Relaxed point defects in Ca3P2O8 (R-3m)

Each is one defect in a periodic cell, named by the atoms that it adds and removes. Nearby atoms may have rearranged, and its site needn't be the most stable one. Unless it was free, the lattice is the bulk crystal's, which may come from another functional.

One interstitial Cu atom (Ca18CuO48P12, charge +1), loosely relaxed in r2SCAN:
79
Lattice="-2.6224 -7.5701 6.2127 -7.8671 1.514 6.2127 -7.8671 -1.514 -6.2127" pbc="T T T"
O -9.125 -2.372 -4.378
Ca -7.861 -1.723 -2.447
O -10.377 -1.655 -1.939
O -5.3 -1.533 -1.879
O -9.218 -3.864 -1.847
O -6.528 -3.718 -1.8
P -10.448 -3.087 -1.34
P -5.256 -2.979 -1.328
O -10.464 -6.015 -0.172
O -13.184 -1.626 -0.168
O -2.597 -1.577 -0.162
O -7.823 -1.472 -0.153
Ca -9.903 -0.335 -0.115
Ca -10.471 -9.023 0.008
Ca -7.846 -4.708 0.019
Ca -5.146 -0.038 0.033
O -10.389 -2.957 0.174
O -5.181 -2.935 0.189
P -10.531 -6.003 1.343
P -13.137 -1.584 1.346
P -7.75 -1.577 1.379
P -2.563 -1.525 1.359
O -11.794 -5.281 1.833
O -7.698 -3.045 1.816
O -11.755 -1.002 1.81
O -10.507 -7.457 1.884
O -14.472 -5.412 1.944
O -9.293 -5.266 1.919
O -13.248 -3.004 1.918
O -2.615 -2.964 1.914
O -9.018 -0.902 1.949
O -6.511 -0.827 1.886
O -14.281 -0.699 1.869
O -3.782 -0.743 1.886
O -6.568 -5.505 1.974
Ca -13.073 -7.543 2.438
Ca -15.762 -3.137 2.418
Ca -10.46 -3.038 2.441
Ca -5.176 -3.011 2.442
Ca -8.189 -7.346 2.655
Ca -2.649 -4.574 3.792
Ca -13.094 -4.499 3.822
Ca -7.793 -4.439 3.838
Ca -10.504 0.012 3.804
Ca -5.182 -0.022 3.813
O -11.649 -6.806 4.281
O -3.91 -6.7 4.334
O -15.674 -4.646 4.281
O -11.875 -2.18 4.332
O -6.606 -2.222 4.325
O -6.41 -6.894 4.383
O -5.312 -4.615 4.388
O -10.623 -4.534 4.44
O -9.107 -2.287 4.355
O -3.877 -2.253 4.408
O -7.911 -0.061 4.404
O -14.459 -6.86 4.528
O -9.142 -6.56 4.499
P -15.741 -6.069 4.843
P -5.207 -6.073 4.887
P -10.504 -5.987 4.919
P -7.869 -1.523 4.879
O -7.771 -4.542 6.063
O -13.241 -4.44 6.072
Ca -5.384 -3.026 6.231
Ca -10.532 -2.902 6.226
O -10.632 -6.094 6.427
O -5.167 -6.105 6.409
O -15.932 -5.904 6.379
O -7.846 -1.596 6.398
Cu -14.496 -6.824 7.173
P -7.865 -4.577 7.577
P -13.118 -4.52 7.585
O -12.905 -6.006 8.038
O -7.91 -6.033 8.082
O -9.132 -3.828 8.051
O -11.922 -3.697 8.081
Ca -10.441 -6.117 8.664
O -9.099 -5.304 10.528

One interstitial Cu atom (Ca18CuO48P12, charge +3), loosely relaxed in r2SCAN:
79
Lattice="-2.6224 -7.5701 6.2127 -7.8671 1.514 6.2127 -7.8671 -1.514 -6.2127" pbc="T T T"
O -8.959 -2.553 -4.636
Ca -7.818 -1.388 -2.355
O -6.708 -3.571 -2.065
O -10.212 -1.657 -1.955
O -5.175 -1.611 -1.97
O -9.398 -4.027 -1.809
P -5.355 -3.071 -1.494
P -10.487 -3.045 -1.327
O -12.549 -1.176 -0.349
O -2.741 -1.706 -0.24
Ca -10.504 -8.464 -0.096
O -10.6 -6.074 -0.12
O -7.859 -1.426 -0.096
Ca -7.872 -4.4 0.021
O -5.384 -3.113 0.041
Ca -10.264 -0.097 -0.015
Ca -5.218 -0.09 -0.004
O -10.404 -2.936 0.19
Cu -15.232 -1.872 0.987
P -12.87 -1.335 1.089
O -13.564 -2.74 1.302
P -2.568 -1.603 1.251
P -10.551 -5.961 1.409
P -7.79 -1.461 1.427
O -14.159 -0.473 1.502
O -6.53 -5.315 1.839
O -3.578 -0.628 1.844
O -9.237 -5.312 1.862
O -11.745 -5.109 1.893
O -2.697 -2.988 1.897
O -7.918 -2.921 1.923
O -6.416 -0.938 1.913
O -10.65 -7.4 1.973
O -14.511 -5.332 1.966
O -11.692 -1.042 1.96
O -8.905 -0.584 2.014
Ca -5.377 -3.109 2.336
Ca -13.151 -7.567 2.463
Ca -7.847 -7.379 2.459
Ca -10.397 -3.077 2.463
Ca -16.007 -3.48 2.771
Ca -5.21 -0.028 3.733
Ca -10.517 0.059 3.749
Ca -7.885 -4.553 3.845
Ca -2.906 -4.438 3.83
Ca -13.081 -4.688 3.876
O -12.088 -2.47 4.212
O -4.016 -6.796 4.296
O -5.265 -4.622 4.303
O -9.247 -2.08 4.317
O -14.368 -6.772 4.407
O -9.193 -6.815 4.383
O -6.52 -6.792 4.4
O -11.7 -6.689 4.387
O -10.322 -4.578 4.413
O -6.738 -2.362 4.441
O -3.988 -2.101 4.423
O -15.528 -4.599 4.562
O -7.687 -0.067 4.777
P -15.632 -6.083 4.943
P -5.26 -6.066 4.859
P -10.411 -6.03 4.922
P -7.949 -1.573 4.915
O -13.008 -4.53 6.063
O -7.73 -4.546 6.07
Ca -5.338 -3.266 6.207
Ca -10.735 -3.027 6.194
O -10.412 -6.063 6.436
O -5.139 -6.009 6.376
O -15.765 -6.104 6.461
O -8.142 -1.814 6.482
P -13.139 -4.569 7.567
P -7.855 -4.589 7.583
O -13.23 -6.021 8.068
O -7.821 -6.046 8.076
O -11.891 -3.855 8.142
O -9.155 -3.906 8.075
Ca -10.455 -5.921 8.652
O -9.028 -5.213 10.545

One interstitial Cu atom (Ca18CuO48P12, charge -1), loosely relaxed in r2SCAN:
79
Lattice="-2.6224 -7.5701 6.2127 -7.8671 1.514 6.2127 -7.8671 -1.514 -6.2127" pbc="T T T"
O -9.269 -2.277 -4.301
Ca -7.893 -1.401 -2.419
O -9.257 -3.753 -1.811
O -6.548 -3.689 -1.788
O -10.549 -1.598 -1.848
O -5.173 -1.598 -1.829
P -10.54 -3.053 -1.333
P -5.228 -3.049 -1.323
O -10.507 -5.929 -0.159
O -8.026 -1.611 -0.215
O -2.62 -1.452 -0.182
O -13.066 -1.409 -0.162
Ca -7.902 -4.646 0.02
Ca -10.412 -0.023 -0.002
Ca -12.945 -4.53 0.057
Ca -5.14 -0.018 0.056
O -5.135 -3.08 0.196
O -10.612 -3.048 0.189
P -7.929 -1.574 1.301
P -2.596 -1.57 1.334
P -13.144 -1.439 1.345
P -10.483 -5.988 1.366
O -6.65 -0.856 1.746
O -10.603 -7.448 1.825
O -2.409 -3.035 1.782
O -13.299 -2.897 1.845
O -9.188 -0.871 1.846
O -14.243 -5.731 1.894
O -9.178 -5.388 1.925
O -6.536 -5.318 1.885
O -11.637 -5.124 1.914
O -7.906 -3.012 1.87
O -3.9 -0.989 1.901
O -11.853 -0.805 1.903
O -14.358 -0.626 1.869
Ca -13.22 -7.693 2.416
Ca -7.89 -7.512 2.444
Ca -10.477 -3.004 2.456
Ca -5.33 -2.999 2.457
Ca -15.719 -2.697 2.549
Ca -13.213 -4.655 3.719
Ca -2.494 -4.627 3.728
Ca -10.56 0.045 3.749
Ca -5.268 0.077 3.818
Ca -7.895 -4.526 3.953
O -7.987 0.13 4.062
O -11.816 -6.721 4.208
O -3.945 -6.563 4.248
O -15.732 -4.595 4.24
O -6.435 -6.873 4.293
O -11.902 -2.327 4.306
O -3.89 -2.303 4.321
O -6.626 -1.985 4.337
O -9.335 -6.955 4.357
O -10.348 -4.645 4.418
O -9.148 -2.08 4.401
O -14.468 -6.749 4.523
O -5.486 -4.56 4.47
P -7.905 -1.228 4.743
P -10.538 -6.118 4.84
P -15.728 -5.988 4.941
P -5.261 -6.04 4.852
O -13.084 -4.438 6.032
O -7.927 -5.33 6.054
Ca -2.824 -7.484 6.19
Ca -10.7 -3.118 6.232
O -7.865 -0.828 6.241
O -10.74 -6.216 6.336
O -5.144 -6.208 6.359
O -15.71 -5.731 6.442
Cu -7.869 -2.701 6.669
P -7.838 -4.66 7.497
P -13.142 -4.496 7.557
O -13.11 -5.966 8.028
O -9.279 -4.237 8.136
O -11.929 -3.725 8.118
O -7.787 -6.132 8.255
Ca -10.504 -6.066 8.526
O -9.122 -5.242 10.761

One interstitial Cu atom (Ca18CuO48P12, charge -3), loosely relaxed in r2SCAN:
79
Lattice="-2.6224 -7.5701 6.2127 -7.8671 1.514 6.2127 -7.8671 -1.514 -6.2127" pbc="T T T"
O -9.215 -2.416 -4.263
O -6.386 -1.975 -4.165
Ca -7.945 -1.312 -2.513
O -9.334 -3.832 -1.853
O -10.452 -1.576 -1.925
O -6.501 -3.706 -1.718
O -5.141 -1.55 -1.663
P -10.533 -3.008 -1.362
P -5.213 -3.017 -1.219
O -7.837 -1.492 -0.332
O -10.4 -5.948 -0.22
O -2.432 -1.555 -0.169
O -12.763 -1.277 -0.142
Ca -7.988 -4.675 0.011
Ca -13.231 -4.432 0.066
Ca -10.67 -0.17 0.054
O -10.474 -2.946 0.153
O -5.149 -3.109 0.29
O -14.743 -2.199 0.645
P -7.851 -1.526 1.183
P -10.517 -6.028 1.293
P -2.597 -1.587 1.345
P -13.3 -1.519 1.32
O -7.823 -2.987 1.656
O -6.602 -0.802 1.744
O -9.087 -0.749 1.672
O -10.659 -7.481 1.75
O -11.73 -5.209 1.761
O -3.857 -0.828 1.792
O -14.311 -5.592 1.923
O -9.257 -5.382 1.905
O -6.6 -5.364 1.878
O -2.668 -3.036 1.862
O -13.024 -2.936 2.011
O -11.901 -0.812 1.975
Ca -13.349 -7.625 2.392
Ca -10.719 -3.015 2.361
Ca -7.783 -7.631 2.466
Ca -5.267 -3.013 2.469
Ca -15.646 -2.789 2.68
Ca -2.604 -4.673 3.743
Ca -13.15 -4.656 3.751
Ca -7.967 -4.529 3.783
O -9.229 -2.226 3.819
Ca -10.582 -0.112 3.763
Ca -5.411 0.05 3.852
O -6.703 -2.289 4.167
O -7.925 -0.097 4.217
O -11.807 -6.754 4.27
O -9.301 -6.827 4.301
O -6.451 -6.815 4.3
O -3.94 -6.745 4.316
O -15.797 -4.632 4.264
O -10.508 -4.611 4.321
O -11.848 -2.247 4.441
O -3.988 -2.137 4.39
O -14.456 -6.724 4.463
O -5.256 -4.599 4.468
P -8.064 -1.612 4.637
P -10.543 -6.068 4.821
P -5.22 -6.086 4.872
P -15.734 -6.028 4.943
O -7.89 -4.977 6.041
O -13.095 -4.456 6.051
Ca -7.993 1.32 6.239
Ca -7.853 -7.327 6.265
O -10.574 -6.059 6.33
Ca -10.711 -3.23 6.305
O -5.211 -6.24 6.38
O -15.667 -5.786 6.441
Cu -8.097 -2.366 6.597
P -7.958 -4.385 7.55
P -13.192 -4.533 7.571
O -13.157 -6.003 8.028
O -7.863 -5.997 8.212
O -9.446 -4.241 8.21
O -12.003 -3.774 8.168
Ca -10.533 -6.196 8.567
O -9.105 -5.341 10.797

One interstitial Cu atom (Ca18CuO48P12, charge -2, atomic moments summing to 0.6 μB), loosely relaxed in r2SCAN:
79
Lattice="-2.6224 -7.5701 6.2127 -7.8671 1.514 6.2127 -7.8671 -1.514 -6.2127" pbc="T T T"
O -9.221 -2.392 -4.26
Ca -7.924 -1.298 -2.489
O -10.454 -1.564 -1.926
O -9.335 -3.821 -1.837
O -6.497 -3.718 -1.686
O -5.146 -1.558 -1.674
P -10.538 -2.995 -1.364
P -5.204 -3.023 -1.221
O -7.812 -1.476 -0.316
O -10.441 -5.949 -0.215
O -2.433 -1.563 -0.164
O -12.787 -1.27 -0.147
Ca -7.999 -4.679 0.019
Ca -13.209 -4.384 0.031
Ca -10.679 -0.162 0.047
O -10.509 -2.939 0.151
O -5.095 -3.109 0.286
O -14.739 -2.224 0.656
P -7.844 -1.517 1.197
P -10.548 -6.036 1.299
P -13.292 -1.523 1.325
P -2.594 -1.585 1.352
O -7.82 -2.984 1.659
O -9.085 -0.742 1.682
O -10.663 -7.492 1.758
O -11.792 -5.26 1.779
O -6.597 -0.797 1.769
O -3.861 -0.839 1.794
O -14.449 -5.495 1.857
O -9.296 -5.364 1.9
O -6.574 -5.355 1.873
O -2.643 -3.036 1.877
O -13.012 -2.942 2.009
O -11.904 -0.807 1.965
O -14.26 -0.482 2.058
Ca -13.263 -7.604 2.404
Ca -7.774 -7.649 2.448
Ca -10.711 -3.026 2.354
Ca -5.269 -3.025 2.464
Ca -15.641 -2.728 2.712
Ca -13.146 -4.618 3.773
Ca -2.595 -4.641 3.756
Ca -7.974 -4.542 3.751
O -9.226 -2.253 3.82
Ca -10.576 -0.123 3.766
Ca -5.404 -0.006 3.855
O -6.694 -2.301 4.169
O -7.937 -0.12 4.235
O -11.799 -6.759 4.31
O -9.289 -6.81 4.311
O -6.466 -6.802 4.301
O -3.95 -6.752 4.345
O -15.809 -4.615 4.26
O -10.517 -4.608 4.33
O -14.454 -6.701 4.411
O -11.852 -2.252 4.412
O -3.988 -2.127 4.37
O -5.254 -4.594 4.461
P -8.058 -1.642 4.626
P -10.534 -6.06 4.844
P -5.233 -6.078 4.879
P -15.739 -6.024 4.911
O -7.907 -4.923 6.052
O -13.075 -4.461 6.055
Ca -7.847 -7.411 6.229
Ca -7.967 1.312 6.24
Ca -10.743 -3.188 6.272
O -5.259 -6.212 6.391
O -10.534 -6.042 6.356
O -15.679 -5.817 6.416
Cu -8.159 -2.275 6.612
P -7.94 -4.606 7.575
P -13.172 -4.542 7.574
O -13.156 -6.011 8.032
O -7.818 -6.073 8.198
O -9.334 -4.192 8.154
O -11.954 -3.818 8.172
Ca -10.598 -6.169 8.595
O -9.106 -5.334 10.73

One interstitial Cu atom (Ca18CuO48P12, atomic moments summing to 0.7 μB), loosely relaxed in r2SCAN:
79
Lattice="-2.6224 -7.5701 6.2127 -7.8671 1.514 6.2127 -7.8671 -1.514 -6.2127" pbc="T T T"
O -9.276 -2.272 -4.304
Ca -7.855 -1.39 -2.395
O -10.542 -1.587 -1.852
O -9.252 -3.751 -1.805
O -6.557 -3.693 -1.795
O -5.208 -1.588 -1.837
P -10.531 -3.042 -1.338
P -5.242 -3.042 -1.343
O -10.554 -5.928 -0.157
O -8.019 -1.596 -0.2
O -2.618 -1.474 -0.187
O -13.087 -1.406 -0.168
Ca -7.898 -4.643 0.018
Ca -12.916 -4.492 0.022
Ca -10.427 -0.023 0
Ca -5.138 -0.046 0.023
O -5.117 -3.086 0.176
O -10.64 -3.048 0.182
P -7.923 -1.566 1.316
P -2.598 -1.572 1.333
P -13.15 -1.442 1.342
P -10.511 -5.993 1.367
O -10.601 -7.455 1.832
O -14.354 -5.664 1.833
O -2.408 -3.038 1.787
O -13.301 -2.903 1.838
O -6.641 -0.855 1.764
O -9.208 -5.371 1.906
O -6.524 -5.325 1.881
O -11.692 -5.17 1.927
O -7.896 -3.011 1.877
O -3.908 -0.996 1.886
O -9.184 -0.867 1.864
O -11.862 -0.797 1.893
O -14.366 -0.635 1.87
Ca -13.126 -7.651 2.434
Ca -7.886 -7.525 2.421
Ca -10.476 -3.002 2.447
Ca -5.341 -3.005 2.442
Ca -15.725 -2.685 2.531
Ca -13.209 -4.61 3.742
Ca -10.549 0.045 3.75
Ca -2.523 -4.574 3.756
Ca -5.228 -0.016 3.829
Ca -7.9 -4.552 3.892
O -7.99 0.115 4.114
O -15.733 -4.576 4.23
O -6.446 -6.861 4.301
O -11.794 -6.723 4.266
O -3.952 -6.574 4.28
O -11.917 -2.308 4.267
O -3.882 -2.285 4.297
O -9.304 -6.908 4.369
O -10.359 -4.624 4.425
O -9.138 -2.112 4.415
O -6.612 -1.992 4.357
O -14.462 -6.728 4.466
O -5.473 -4.556 4.464
P -7.901 -1.258 4.775
P -10.518 -6.093 4.873
P -15.732 -5.983 4.902
P -5.269 -6.034 4.867
O -13.064 -4.433 6.037
O -7.884 -5.248 6.077
Ca -2.789 -7.506 6.189
Ca -10.793 -3.061 6.191
O -7.868 -0.897 6.285
O -10.663 -6.177 6.378
O -5.185 -6.191 6.379
O -15.724 -5.766 6.409
Cu -7.961 -2.797 6.659
P -7.824 -4.829 7.568
P -13.126 -4.504 7.563
O -13.1 -5.973 8.03
O -9.165 -4.173 8.073
O -11.899 -3.752 8.128
O -7.772 -6.213 8.272
Ca -10.531 -6.022 8.587
O -9.129 -5.219 10.687

One interstitial Cu atom (Ca18CuO48P12, charge +2, atomic moments summing to 1 μB), loosely relaxed in r2SCAN:
79
Lattice="-2.6224 -7.5701 6.2127 -7.8671 1.514 6.2127 -7.8671 -1.514 -6.2127" pbc="T T T"
O -9.235 -2.242 -4.355
Ca -7.883 -1.695 -2.448
O -10.548 -1.662 -1.955
O -6.41 -3.898 -1.842
O -9.172 -3.744 -1.837
O -5.5 -1.548 -1.827
P -5.244 -3 -1.355
P -10.476 -3.086 -1.344
O -10.454 -6.023 -0.154
O -13.198 -1.485 -0.218
O -7.856 -1.59 -0.129
O -2.567 -1.644 -0.149
Ca -9.901 -0.488 -0.115
Ca -10.483 -9.071 0.004
Ca -7.911 -4.597 0.026
O -5.155 -3.057 0.162
O -10.405 -2.926 0.172
P -13.12 -1.462 1.287
P -10.516 -6.037 1.363
P -7.77 -1.607 1.406
P -2.579 -1.538 1.368
O -11.927 -0.479 1.69
O -12.846 -2.863 1.845
O -10.407 -7.489 1.891
O -11.828 -5.405 1.866
O -9.321 -5.224 1.932
O -7.598 -3.053 1.877
O -14.413 -0.893 1.884
O -3.883 -0.878 1.853
O -6.585 -0.745 1.871
O -14.544 -5.198 1.999
O -2.497 -2.965 1.954
O -9.087 -1.015 1.962
O -6.586 -5.524 2.054
Ca -13.042 -7.589 2.421
Ca -15.771 -3.076 2.428
Ca -5.179 -2.953 2.435
Ca -10.497 -3.106 2.474
Ca -8.152 -7.432 2.706
Ca -2.671 -4.551 3.805
Ca -13.16 -4.53 3.817
Ca -10.408 0.008 3.818
Ca -5.18 -0.018 3.782
Ca -7.756 -4.45 3.865
O -11.582 -6.979 4.28
O -3.886 -6.696 4.299
O -15.892 -4.641 4.331
O -6.532 -2.155 4.341
O -11.778 -1.987 4.262
O -6.383 -6.958 4.405
O -5.316 -4.649 4.378
O -9.022 -2.405 4.376
O -3.834 -2.372 4.426
O -7.993 -0.097 4.382
O -14.437 -6.716 4.525
O -9.119 -6.432 4.488
O -10.836 -4.579 4.526
P -15.82 -6.09 4.806
P -5.187 -6.101 4.885
P -10.54 -6.037 4.933
P -7.839 -1.541 4.887
O -7.624 -4.511 6.085
O -13.432 -4.681 6.166
Ca -5.357 -3.062 6.242
Ca -10.478 -2.795 6.208
Ca -7.802 -7.547 6.25
O -10.648 -6.231 6.434
O -16.029 -6.071 6.364
O -5.115 -6.14 6.402
O -7.815 -1.577 6.408
Cu -14.281 -6.418 6.904
P -7.818 -4.529 7.588
P -13.128 -4.485 7.678
O -9.186 -3.943 7.991
O -11.949 -3.608 8
O -12.851 -5.973 8.127
O -7.707 -5.984 8.101
Ca -10.395 -6.119 8.644
O -9.083 -5.422 10.461
